Relaxed structures: P63/mcm Hf5Ge3(10-10) on Pm-3n Nb3Sn(100)

2 cells of Hf5Ge3(10-10) on 3 of Nb3Sn(100), with [0001] along [010]; the film is strained by +0.1% and −3.8% in the plane and +0.9% along its normal. The learned potential PET-MAD placed the film on the substrate, for up to three pairs of terminations. DFT then relaxed up to 6 Å on each side of the interface, with the rest of the substrate held and the rest of the film rigid, and the same atoms of each slab alone.

The interface (24 Ge, 40 Hf, 45 Nb and 15 Sn atoms), relaxed in r2SCAN+rVV10:
124
Lattice="5.2912 0 0 0 15.8735 0 0 0 40.32" pbc="T T F"
Sn 2.641 2.638 7.428
Sn 2.641 7.93 7.428
Sn 2.641 13.221 7.428
Nb 1.244 5.28 7.727
Nb 4.038 5.284 7.736
Nb 1.244 10.572 7.727
Nb 4.038 10.575 7.736
Nb 1.244 15.863 7.727
Nb 4.038 15.866 7.736
Nb 5.286 2.642 8.756
Nb 5.286 7.933 8.756
Nb 5.286 13.224 8.756
Nb 2.644 1.316 10.127
Nb 2.643 3.972 10.122
Nb 2.644 6.607 10.127
Nb 2.643 9.263 10.122
Nb 2.644 11.899 10.127
Nb 2.643 14.554 10.122
Sn 0 5.288 10.271
Sn 0 10.58 10.271
Sn 0 15.871 10.271
Nb 5.288 2.642 11.478
Nb 5.288 7.934 11.478
Nb 5.288 13.225 11.478
Nb 1.323 0 12.813
Nb 3.968 0 12.813
Sn 2.646 2.646 12.813
Nb 1.323 5.291 12.813
Nb 3.968 5.291 12.813
Sn 2.646 7.937 12.813
Nb 1.323 10.582 12.813
Nb 3.968 10.582 12.813
Sn 2.646 13.228 12.813
Nb 0.021 2.597 14.146
Nb 0.001 7.951 14.104
Nb 0.003 13.286 14.209
Sn 0.015 5.254 15.389
Nb 2.635 6.582 15.414
Nb 2.622 9.242 15.404
Sn 5.157 10.661 15.367
Nb 2.672 1.324 15.481
Nb 2.679 3.917 15.48
Nb 2.563 11.969 15.476
Nb 2.631 14.56 15.498
Sn 5.284 15.841 15.583
Nb 5.233 7.88 16.712
Nb 0.233 2.628 16.756
Nb 0.06 13.242 17.126
Nb 1.387 10.287 17.625
Nb 1.476 5.207 17.917
Nb 4.121 5.388 18.02
Sn 2.717 13.356 18.11
Nb 1.377 0.233 18.194
Sn 3.058 2.658 18.234
Sn 2.573 7.815 18.165
Nb 3.931 10.535 18.182
Nb 4.095 15.824 18.707
Nb 5.177 8.254 19.244
Nb 0.519 3.19 19.375
Nb 0.966 11.633 19.464
Hf 1.147 14.383 20.64
Hf 3.785 12.358 20.742
Hf 3.631 4.439 20.801
Hf 1.182 6.344 20.759
Hf 2.453 9.384 20.92
Hf 2.432 1.479 21.096
Hf 5.067 1.413 21.332
Ge 3.822 7.051 21.646
Hf 5.088 9.561 21.565
Ge 3.765 14.913 21.551
Ge 1.044 3.845 21.846
Ge 1.227 11.858 21.946
Ge 3.725 3.021 23.244
Ge 1.153 15.851 23.225
Ge 1.178 7.906 23.251
Ge 3.653 11.024 23.276
Hf 2.434 5.467 23.629
Hf 5.083 13.446 23.642
Hf 5.072 5.505 23.663
Hf 2.451 13.483 23.68
Hf 3.777 0.489 24.164
Hf 3.787 8.458 24.228
Hf 1.094 2.472 24.266
Hf 1.076 10.415 24.302
Hf 3.758 3.494 25.956
Ge 1.113 4.599 25.956
Ge 3.755 6.384 25.954
Hf 1.113 7.49 25.956
Hf 3.758 11.431 25.956
Ge 1.113 12.536 25.956
Ge 3.755 14.321 25.954
Hf 1.113 15.426 25.956
Hf 3.759 0.528 27.706
Hf 1.111 2.519 27.708
Hf 3.759 8.464 27.706
Hf 1.111 10.456 27.708
Hf 2.433 5.493 28.26
Hf 5.078 5.492 28.259
Hf 2.433 13.43 28.26
Hf 5.078 13.429 28.259
Ge 3.756 3.068 28.663
Ge 1.112 7.914 28.664
Ge 3.756 11.005 28.663
Ge 1.112 15.851 28.664
Ge 1.112 3.949 30.184
Ge 3.757 7.033 30.184
Ge 1.112 11.886 30.184
Ge 3.757 14.97 30.184
Hf 2.433 1.525 30.596
Hf 5.079 1.522 30.596
Hf 2.433 9.461 30.596
Hf 5.079 9.459 30.596
Hf 3.757 4.512 31.208
Hf 1.112 6.47 31.209
Hf 3.757 12.449 31.208
Hf 1.112 14.407 31.209
Hf 1.111 3.436 32.816
Hf 3.756 7.547 32.818
Hf 1.111 11.372 32.816
Hf 3.756 15.484 32.818
Ge 1.111 0.604 32.921
Ge 3.759 2.442 32.919
Ge 1.111 8.541 32.921
Ge 3.759 10.379 32.919

The strained slab of P63/mcm Hf5Ge3(10-10) alone (24 Ge and 40 Hf atoms), relaxed in r2SCAN+rVV10:
64
Lattice="5.2912 0 0 0 15.8735 0 0 0 25.6" pbc="T T F"
Hf 3.74 4.389 6.877
Hf 1.094 6.615 6.876
Hf 3.74 12.326 6.878
Hf 1.094 14.552 6.876
Ge 1.094 3.951 7.015
Ge 3.74 7.053 7.025
Ge 1.094 11.887 7.014
Ge 3.74 14.99 7.027
Hf 2.417 1.535 7.293
Hf 5.063 1.534 7.292
Hf 2.417 9.471 7.293
Hf 5.063 9.471 7.292
Ge 1.095 0.029 9.233
Ge 3.74 3.037 9.233
Ge 1.095 7.966 9.233
Ge 3.741 10.974 9.233
Hf 2.417 5.501 9.472
Hf 5.063 5.501 9.473
Hf 2.417 13.438 9.472
Hf 5.063 13.438 9.473
Hf 3.74 0.462 10.05
Hf 1.095 2.605 10.049
Hf 3.74 8.399 10.05
Hf 1.095 10.542 10.049
Hf 3.74 3.503 11.858
Ge 1.096 4.609 11.858
Ge 3.738 6.393 11.856
Hf 1.095 7.499 11.857
Hf 3.74 11.44 11.858
Ge 1.096 12.545 11.858
Ge 3.738 14.33 11.856
Hf 1.095 15.436 11.857
Hf 3.742 0.537 13.607
Hf 1.093 2.529 13.61
Hf 3.742 8.473 13.607
Hf 1.093 10.465 13.61
Hf 2.416 5.503 14.161
Hf 5.061 5.501 14.16
Hf 2.416 13.439 14.161
Hf 5.061 13.438 14.16
Ge 3.739 3.078 14.564
Ge 1.095 7.923 14.566
Ge 3.739 11.014 14.564
Ge 1.095 15.86 14.566
Ge 1.095 3.959 16.085
Ge 3.74 7.042 16.085
Ge 1.095 11.895 16.085
Ge 3.74 14.979 16.085
Hf 2.416 1.534 16.498
Hf 5.061 1.531 16.498
Hf 2.416 9.471 16.498
Hf 5.061 9.468 16.498
Hf 3.74 4.521 17.11
Hf 1.095 6.479 17.11
Hf 3.74 12.458 17.11
Hf 1.095 14.416 17.11
Hf 1.094 3.445 18.718
Hf 3.739 7.556 18.719
Hf 1.094 11.382 18.718
Hf 3.739 15.493 18.719
Ge 1.094 0.613 18.822
Ge 3.742 2.451 18.82
Ge 1.094 8.55 18.822
Ge 3.742 10.388 18.82

The interface (24 Ge, 40 Hf, 45 Nb and 15 Sn atoms), relaxed in r2SCAN+rVV10:
124
Lattice="5.2912 0 0 0 15.8735 0 0 0 40.32" pbc="T T F"
Nb 5.271 2.636 7.163
Nb 5.271 7.927 7.163
Nb 5.271 13.218 7.163
Sn 5.289 5.283 8.149
Sn 5.289 10.574 8.149
Sn 5.289 15.865 8.149
Nb 2.642 1.393 8.434
Nb 2.644 3.886 8.421
Nb 2.642 6.684 8.434
Nb 2.644 9.177 8.421
Nb 2.642 11.975 8.434
Nb 2.644 14.468 8.421
Nb 0.001 2.639 9.6
Nb 0.001 7.93 9.6
Nb 0.001 13.221 9.6
Nb 1.323 5.288 10.926
Nb 3.969 5.29 10.925
Nb 1.323 10.58 10.926
Nb 3.969 10.581 10.925
Nb 1.323 15.871 10.926
Nb 3.969 15.872 10.925
Sn 2.648 2.644 11.041
Sn 2.648 7.935 11.041
Sn 2.648 13.226 11.041
Nb 0 2.646 12.294
Nb 0 7.937 12.294
Nb 0 13.228 12.294
Sn 0 0 13.616
Nb 2.646 1.323 13.616
Nb 2.646 3.968 13.616
Sn 0 5.291 13.616
Nb 2.646 6.614 13.616
Nb 2.646 9.259 13.616
Sn 0 10.582 13.616
Nb 2.646 11.905 13.616
Nb 2.646 14.551 13.616
Nb 5.26 7.931 14.941
Nb 0.034 2.639 14.961
Nb 5.262 13.237 15.025
Nb 3.889 10.565 16.124
Sn 2.692 2.705 16.183
Sn 2.613 7.902 16.152
Nb 1.282 10.571 16.238
Nb 1.315 0.005 16.291
Nb 1.328 5.283 16.273
Nb 3.996 5.312 16.296
Sn 2.611 13.201 16.306
Nb 4 15.85 16.312
Nb 5.215 7.873 17.641
Nb 0.049 2.692 17.681
Nb 0.003 13.274 17.98
Nb 2.272 9.398 18.527
Nb 2.657 1.424 18.618
Sn 4.945 10.472 18.674
Nb 2.723 6.684 18.76
Nb 2.717 14.661 18.816
Sn 0.119 5.291 18.923
Sn 0.04 0.122 19.055
Nb 2.772 3.941 19.182
Nb 2.61 12.042 19.243
Hf 0.287 2.997 20.899
Hf 3.058 9.028 21.116
Hf 2.97 1.035 21.244
Hf 0.417 11.115 21.22
Hf 4.286 14.002 21.358
Hf 1.625 6.079 21.49
Hf 4.239 6.101 21.504
Hf 1.655 14.015 21.534
Ge 2.94 3.661 21.925
Ge 0.381 8.489 21.966
Ge 3.031 11.614 21.983
Ge 0.313 0.518 22.095
Ge 0.304 4.525 23.45
Ge 2.963 7.599 23.539
Ge 0.311 12.521 23.548
Ge 2.991 15.491 23.576
Hf 1.64 2.11 23.911
Hf 4.276 2.111 23.915
Hf 4.315 10.035 23.914
Hf 1.668 10.055 23.921
Hf 2.954 5.068 24.45
Hf 0.321 7.051 24.5
Hf 2.967 13.002 24.49
Hf 0.333 15 24.545
Hf 2.973 0.117 26.222
Ge 0.328 1.223 26.222
Ge 2.97 3.007 26.22
Hf 0.328 4.113 26.221
Hf 2.973 8.054 26.222
Ge 0.328 9.159 26.222
Ge 2.97 10.944 26.22
Hf 0.328 12.05 26.221
Hf 2.974 5.088 27.971
Hf 0.326 7.079 27.974
Hf 2.974 13.024 27.971
Hf 0.326 15.016 27.974
Hf 1.649 2.117 28.526
Hf 4.294 2.115 28.524
Hf 1.649 10.053 28.526
Hf 4.294 10.052 28.524
Ge 0.328 4.537 28.93
Ge 2.971 7.628 28.928
Ge 0.328 12.474 28.93
Ge 2.971 15.565 28.928
Ge 0.327 0.573 30.449
Ge 2.973 3.657 30.45
Ge 0.327 8.509 30.449
Ge 2.973 11.593 30.45
Hf 1.649 6.085 30.862
Hf 4.294 6.082 30.862
Hf 1.649 14.021 30.862
Hf 4.294 14.019 30.862
Hf 2.972 1.135 31.474
Hf 0.327 3.093 31.475
Hf 2.972 9.072 31.474
Hf 0.327 11.03 31.475
Hf 0.326 0.059 33.082
Hf 2.972 4.17 33.084
Hf 0.326 7.996 33.082
Hf 2.972 12.107 33.084
Ge 0.327 5.164 33.187
Ge 2.974 7.002 33.184
Ge 0.327 13.101 33.187
Ge 2.974 14.939 33.184

The interface (24 Ge, 40 Hf, 45 Nb and 15 Sn atoms), relaxed in r2SCAN+rVV10:
124
Lattice="5.2912 0 0 0 15.8735 0 0 0 40.32" pbc="T T F"
Sn 2.641 2.638 7.388
Sn 2.641 7.93 7.388
Sn 2.641 13.221 7.388
Nb 1.244 5.28 7.687
Nb 4.038 5.284 7.696
Nb 1.244 10.572 7.687
Nb 4.038 10.575 7.696
Nb 1.244 15.863 7.687
Nb 4.038 15.866 7.696
Nb 5.286 2.642 8.716
Nb 5.286 7.933 8.716
Nb 5.286 13.224 8.716
Nb 2.644 1.316 10.088
Nb 2.643 3.972 10.082
Nb 2.644 6.607 10.088
Nb 2.643 9.263 10.082
Nb 2.644 11.899 10.088
Nb 2.643 14.554 10.082
Sn 0 5.288 10.231
Sn 0 10.58 10.231
Sn 0 15.871 10.231
Nb 5.288 2.642 11.439
Nb 5.288 7.934 11.439
Nb 5.288 13.225 11.439
Nb 1.323 0 12.773
Nb 3.968 0 12.773
Sn 2.646 2.646 12.773
Nb 1.323 5.291 12.773
Nb 3.968 5.291 12.773
Sn 2.646 7.937 12.773
Nb 1.323 10.582 12.773
Nb 3.968 10.582 12.773
Sn 2.646 13.228 12.773
Nb 0 2.644 14.108
Nb 0 7.884 14.055
Nb 0.001 13.256 14.067
Nb 2.646 1.321 15.406
Nb 2.646 3.925 15.447
Nb 2.646 6.585 15.386
Nb 2.639 9.243 15.412
Sn 5.287 10.612 15.352
Nb 2.642 11.927 15.393
Nb 2.645 14.55 15.405
Sn 0.001 5.241 15.488
Sn 0 15.86 15.469
Nb 0 7.911 16.575
Nb 0.007 2.581 16.735
Nb 5.286 13.242 16.751
Nb 1.309 10.619 17.935
Nb 3.947 10.62 17.931
Sn 2.655 2.537 18.04
Sn 2.639 13.277 18.009
Sn 2.627 7.953 18.119
Nb 1.302 15.813 18.2
Nb 3.991 15.811 18.205
Nb 1.333 5.289 18.271
Nb 3.97 5.293 18.269
Nb 5.267 8.212 18.9
Nb 0.013 3.122 19.274
Nb 5.28 12.703 19.321
Ge 2.651 11.806 20.501
Ge 2.675 3.937 20.56
Ge 0.025 14.926 20.599
Ge 0.051 6.581 20.691
Hf 1.369 9.42 20.948
Hf 1.37 1.416 20.961
Hf 3.984 1.414 20.973
Hf 4.008 9.47 20.975
Hf 2.695 6.585 21.093
Hf 2.672 14.398 21.179
Hf 0.035 4.319 21.864
Hf 0.041 12.473 22.041
Ge 2.689 8.296 23.239
Ge 2.68 0.397 23.252
Ge 0.037 2.117 23.327
Hf 2.681 3.275 23.323
Hf 0.043 7.219 23.307
Ge 0.049 10.067 23.324
Hf 2.689 11.189 23.336
Hf 0.035 15.217 23.325
Hf 2.684 14.087 24.914
Hf 2.686 6.171 24.985
Hf 0.04 4.186 25.08
Hf 0.042 12.115 25.108
Hf 1.363 1.206 25.601
Hf 4.009 1.207 25.604
Hf 1.363 9.143 25.601
Hf 4.009 9.144 25.604
Ge 2.687 3.634 25.999
Ge 0.038 6.715 25.997
Ge 2.687 11.571 25.999
Ge 0.038 14.651 25.997
Ge 0.039 2.746 27.533
Ge 2.684 7.603 27.532
Ge 0.039 10.683 27.533
Ge 2.684 15.539 27.532
Hf 1.363 5.174 27.929
Hf 4.009 5.175 27.929
Hf 1.363 13.111 27.929
Hf 4.009 13.112 27.929
Hf 0.04 0.209 28.489
Hf 2.687 2.204 28.485
Hf 0.04 8.145 28.489
Hf 2.687 10.141 28.485
Hf 0.038 3.132 30.22
Ge 2.684 4.27 30.249
Ge 0.037 6.075 30.249
Hf 2.685 7.219 30.221
Hf 0.038 11.069 30.22
Ge 2.684 12.207 30.249
Ge 0.037 14.012 30.249
Hf 2.685 15.155 30.221
Hf 0.036 0.178 32.076
Hf 2.681 2.223 32.071
Hf 0.036 8.115 32.076
Hf 2.681 10.16 32.071
Hf 1.359 5.165 32.559
Hf 4.004 5.175 32.56
Hf 1.359 13.102 32.559
Hf 4.004 13.112 32.56
Ge 0.033 2.746 32.974
Ge 2.678 7.592 32.983
Ge 0.033 10.683 32.974
Ge 2.678 15.529 32.983

The strained slab of P63/mcm Hf5Ge3(10-10) alone (24 Ge and 40 Hf atoms), relaxed in r2SCAN+rVV10:
64
Lattice="5.2912 0 0 0 15.8735 0 0 0 25.6" pbc="T T F"
Ge 2.676 3.562 6.603
Ge 0.03 6.684 6.602
Ge 2.676 11.499 6.603
Ge 0.03 14.621 6.602
Hf 1.354 1.153 7.046
Hf 3.999 1.156 7.044
Hf 1.354 9.09 7.046
Hf 3.999 9.092 7.044
Hf 0.03 4.136 7.534
Hf 2.676 6.11 7.534
Hf 0.03 12.073 7.534
Hf 2.676 14.047 7.534
Ge 2.678 0.248 9.324
Ge 0.03 2.061 9.324
Ge 2.678 8.184 9.324
Ge 0.03 9.998 9.324
Hf 2.676 3.145 9.355
Hf 0.031 7.101 9.355
Hf 2.676 11.081 9.355
Hf 0.031 15.038 9.354
Hf 0.031 4.134 11.079
Hf 2.676 6.11 11.078
Hf 0.031 12.071 11.079
Hf 2.676 14.047 11.078
Hf 1.354 1.154 11.635
Hf 4 1.155 11.638
Hf 1.354 9.091 11.635
Hf 4 9.092 11.638
Ge 2.677 3.582 12.033
Ge 0.029 6.663 12.032
Ge 2.677 11.519 12.033
Ge 0.029 14.599 12.032
Ge 0.03 2.694 13.567
Ge 2.675 7.551 13.566
Ge 0.03 10.631 13.567
Ge 2.675 15.487 13.566
Hf 1.353 5.122 13.963
Hf 4 5.123 13.963
Hf 1.353 13.059 13.963
Hf 4 13.06 13.963
Hf 0.03 0.157 14.523
Hf 2.677 2.152 14.519
Hf 0.03 8.093 14.523
Hf 2.677 10.089 14.519
Hf 0.029 3.08 16.253
Ge 2.675 4.218 16.283
Ge 0.028 6.023 16.283
Hf 2.675 7.166 16.255
Hf 0.029 11.017 16.253
Ge 2.675 12.155 16.283
Ge 0.028 13.96 16.283
Hf 2.675 15.103 16.255
Hf 0.027 0.126 18.11
Hf 2.671 2.171 18.105
Hf 0.027 8.063 18.11
Hf 2.671 10.108 18.105
Hf 1.35 5.113 18.593
Hf 3.995 5.123 18.594
Hf 1.35 13.05 18.593
Hf 3.995 13.06 18.594
Ge 0.024 2.694 19.008
Ge 2.668 7.54 19.017
Ge 0.024 10.631 19.008
Ge 2.668 15.477 19.017
